Relaxed surfaces of Sc4HfN5 (Immm)

Miller indices refer to the conventional cell with roughly a = 3.2 Å, b = 4.5 Å, c = 16.0 Å. A slab's termination, or an adsorbate's site, needn't be the most stable one. Unless it was free, the lattice is the bulk crystal's, which may come from another functional.

A (010) slab (4 Hf, 20 N and 16 Sc atoms), relaxed in RPBE:
40
Lattice="3.2171 0 0 0 16.0989 0 0 0 21.8069" pbc="T T F"
N 1.609 1.549 7.497
N 1.609 4.816 7.505
N 1.609 11.283 7.505
N 1.609 14.55 7.497
Hf 0 0 7.634
Sc 0 3.256 7.568
Sc 0 6.422 7.556
N 1.609 8.049 7.554
Sc 0 9.677 7.556
Sc 0 12.843 7.568
N 0 0 9.74
N 0 3.223 9.743
N 0 12.876 9.743
Sc 1.609 1.663 9.787
Sc 1.609 4.819 9.767
N 0 6.469 9.75
Hf 1.609 8.049 9.759
N 0 9.63 9.75
Sc 1.609 11.28 9.767
Sc 1.609 14.436 9.787
Hf 0 0 12.048
Sc 0 3.231 12.039
Sc 0 6.387 12.02
Sc 0 9.712 12.02
Sc 0 12.868 12.039
N 1.609 1.581 12.057
N 1.609 4.826 12.064
N 1.609 8.049 12.067
N 1.609 11.273 12.064
N 1.609 14.518 12.057
Sc 1.609 4.793 14.239
Hf 1.609 8.049 14.173
Sc 1.609 11.306 14.239
N 0 0 14.253
Sc 1.609 1.627 14.251
N 0 3.234 14.302
N 0 6.501 14.31
N 0 9.598 14.31
N 0 12.865 14.302
Sc 1.609 14.471 14.251

A (010) slab with O added as an adsorbate (8 Hf, 40 N, 1 O and 32 Sc atoms), relaxed in RPBE with the first 40 atoms held:
81
Lattice="6.4342 0 0 0 16.0989 0 0 0 21.8069" pbc="T T F"
N 1.609 1.549 6.247
N 4.826 1.549 6.247
N 1.609 14.55 6.247
N 4.826 14.55 6.247
Sc 0 3.256 6.318
Sc 3.217 3.256 6.318
N 1.609 4.816 6.255
N 4.826 4.816 6.255
Sc 0 6.422 6.306
Sc 3.217 6.422 6.306
N 1.609 8.049 6.304
N 4.826 8.049 6.304
Sc 0 9.677 6.306
Sc 3.217 9.677 6.306
N 1.609 11.283 6.255
N 4.826 11.283 6.255
Sc 0 12.843 6.318
Sc 3.217 12.843 6.318
Hf 0 0 6.384
Hf 3.217 0 6.384
N 0 0 8.49
N 3.217 0 8.49
Sc 1.609 1.663 8.537
Sc 4.826 1.663 8.537
N 0 3.223 8.493
N 3.217 3.223 8.493
Sc 1.609 4.819 8.517
Sc 4.826 4.819 8.517
N 0 6.469 8.5
N 3.217 6.469 8.5
Hf 1.609 8.049 8.509
Hf 4.826 8.049 8.509
N 0 9.63 8.5
N 3.217 9.63 8.5
Sc 1.609 11.28 8.517
Sc 4.826 11.28 8.517
N 0 12.876 8.493
N 3.217 12.876 8.493
Sc 1.609 14.436 8.537
Sc 4.826 14.436 8.537
N 1.609 8.049 10.665
Hf 0 0 10.802
Hf 3.218 0 10.802
N 1.609 1.578 10.802
N 4.826 1.58 10.805
Sc 3.22 3.249 10.798
Sc 6.432 3.249 10.798
N 1.609 4.837 10.826
N 4.826 4.826 10.802
Sc 0.039 6.438 10.822
Sc 3.178 6.438 10.822
N 4.826 8.049 10.831
Sc 0.039 9.661 10.822
Sc 3.178 9.661 10.822
N 1.609 11.262 10.826
N 4.826 11.273 10.802
Sc 3.22 12.85 10.798
Sc 6.432 12.85 10.798
N 1.609 14.521 10.802
N 4.826 14.519 10.805
N 3.219 0 12.992
N 6.432 0 12.992
Sc 1.609 1.633 13.005
Sc 4.826 1.637 13.007
N 0.007 3.222 13.036
N 3.21 3.222 13.036
Sc 1.609 4.8 13.025
Sc 4.826 4.833 12.998
N 3.261 6.464 13.031
N 6.39 6.464 13.031
Hf 4.826 8.049 12.972
N 3.261 9.635 13.031
N 6.39 9.635 13.031
Sc 1.609 11.299 13.025
Sc 4.826 11.266 12.998
N 0.007 12.877 13.036
N 3.21 12.877 13.036
Sc 1.609 14.466 13.005
Sc 4.826 14.462 13.007
Hf 1.609 8.049 13.528
O 1.609 8.049 15.339

A (010) slab with O added as an adsorbate (8 Hf, 40 N, 1 O and 32 Sc atoms), relaxed in RPBE with the first 40 atoms held:
81
Lattice="6.4342 0 0 0 16.0989 0 0 0 21.8069" pbc="T T F"
N 1.609 1.549 6.247
N 4.826 1.549 6.247
N 1.609 14.55 6.247
N 4.826 14.55 6.247
Sc 0 3.256 6.318
Sc 3.217 3.256 6.318
N 1.609 4.816 6.255
N 4.826 4.816 6.255
Sc 0 6.422 6.306
Sc 3.217 6.422 6.306
N 1.609 8.049 6.304
N 4.826 8.049 6.304
Sc 0 9.677 6.306
Sc 3.217 9.677 6.306
N 1.609 11.283 6.255
N 4.826 11.283 6.255
Sc 0 12.843 6.318
Sc 3.217 12.843 6.318
Hf 0 0 6.384
Hf 3.217 0 6.384
N 0 0 8.49
N 3.217 0 8.49
Sc 1.609 1.663 8.537
Sc 4.826 1.663 8.537
N 0 3.223 8.493
N 3.217 3.223 8.493
Sc 1.609 4.819 8.517
Sc 4.826 4.819 8.517
N 0 6.469 8.5
N 3.217 6.469 8.5
Hf 1.609 8.049 8.509
Hf 4.826 8.049 8.509
N 0 9.63 8.5
N 3.217 9.63 8.5
Sc 1.609 11.28 8.517
Sc 4.826 11.28 8.517
N 0 12.876 8.493
N 3.217 12.876 8.493
Sc 1.609 14.436 8.537
Sc 4.826 14.436 8.537
Hf 0 0 10.795
Hf 3.217 0 10.792
N 1.607 1.575 10.794
N 4.827 1.575 10.794
Sc 0 3.235 10.777
Sc 3.217 3.251 10.789
N 1.627 4.818 10.79
N 4.807 4.818 10.79
Sc 0 6.432 10.805
Sc 3.217 6.454 10.847
N 1.608 8.049 10.819
N 4.826 8.049 10.819
Sc 3.217 9.645 10.847
Sc 0 9.666 10.805
N 1.627 11.28 10.79
N 4.807 11.28 10.79
Sc 3.217 12.848 10.789
Sc 0 12.864 10.777
N 1.607 14.524 10.794
N 4.827 14.524 10.794
N 0 6.29 12.878
N 0 9.809 12.878
N 0 0 12.986
N 3.217 0 12.982
Sc 1.611 1.63 12.996
Sc 4.823 1.63 12.996
N 0 3.202 13.021
N 3.217 3.194 13.025
Sc 1.59 4.794 12.975
Sc 4.844 4.794 12.975
Sc 1.59 11.305 12.975
Sc 4.844 11.305 12.975
N 0 12.897 13.021
N 3.217 12.905 13.025
Sc 1.611 14.469 12.996
Sc 4.823 14.469 12.996
N 3.217 6.511 13.131
N 3.217 9.588 13.131
Hf 1.513 8.049 13.257
Hf 4.922 8.049 13.257
O 0 8.049 14.665

A (010) slab (8 Hf, 40 N and 32 Sc atoms), relaxed in RPBE with the first 40 atoms held:
80
Lattice="6.4342 0 0 0 16.0989 0 0 0 21.8069" pbc="T T F"
N 1.609 1.549 6.247
N 4.826 1.549 6.247
N 1.609 14.55 6.247
N 4.826 14.55 6.247
Sc 0 3.256 6.318
Sc 3.217 3.256 6.318
N 1.609 4.816 6.255
N 4.826 4.816 6.255
Sc 0 6.422 6.306
Sc 3.217 6.422 6.306
N 1.609 8.049 6.304
N 4.826 8.049 6.304
Sc 0 9.677 6.306
Sc 3.217 9.677 6.306
N 1.609 11.283 6.255
N 4.826 11.283 6.255
Sc 0 12.843 6.318
Sc 3.217 12.843 6.318
Hf 0 0 6.384
Hf 3.217 0 6.384
N 0 0 8.49
N 3.217 0 8.49
Sc 1.609 1.663 8.537
Sc 4.826 1.663 8.537
N 0 3.223 8.493
N 3.217 3.223 8.493
Sc 1.609 4.819 8.517
Sc 4.826 4.819 8.517
N 0 6.469 8.5
N 3.217 6.469 8.5
Hf 1.609 8.049 8.509
Hf 4.826 8.049 8.509
N 0 9.63 8.5
N 3.217 9.63 8.5
Sc 1.609 11.28 8.517
Sc 4.826 11.28 8.517
N 0 12.876 8.493
N 3.217 12.876 8.493
Sc 1.609 14.436 8.537
Sc 4.826 14.436 8.537
Hf 0 0 10.796
Hf 3.217 0 10.796
N 1.609 1.58 10.804
N 4.826 1.58 10.804
Sc 0 3.234 10.787
Sc 3.217 3.234 10.787
N 1.609 4.825 10.811
N 4.826 4.825 10.812
Sc 0 6.388 10.767
Sc 3.217 6.388 10.767
N 1.609 8.049 10.815
N 4.826 8.049 10.815
Sc 0 9.71 10.767
Sc 3.217 9.71 10.767
N 1.609 11.274 10.811
N 4.826 11.274 10.812
Sc 0 12.865 10.787
Sc 3.217 12.865 10.787
N 1.609 14.519 10.804
N 4.826 14.519 10.804
Hf 1.609 8.049 12.92
Hf 4.826 8.049 12.919
N 0 0 12.998
N 3.217 0 12.998
Sc 1.609 1.629 12.998
Sc 4.826 1.629 12.998
N 0 3.232 13.048
N 3.217 3.232 13.048
Sc 1.609 4.797 12.987
Sc 4.826 4.797 12.987
Sc 1.609 11.302 12.987
Sc 4.826 11.302 12.987
N 0 12.867 13.048
N 3.217 12.867 13.048
Sc 1.609 14.47 12.998
Sc 4.826 14.47 12.998
N 0 6.499 13.057
N 3.217 6.499 13.057
N 0 9.6 13.057
N 3.217 9.6 13.057
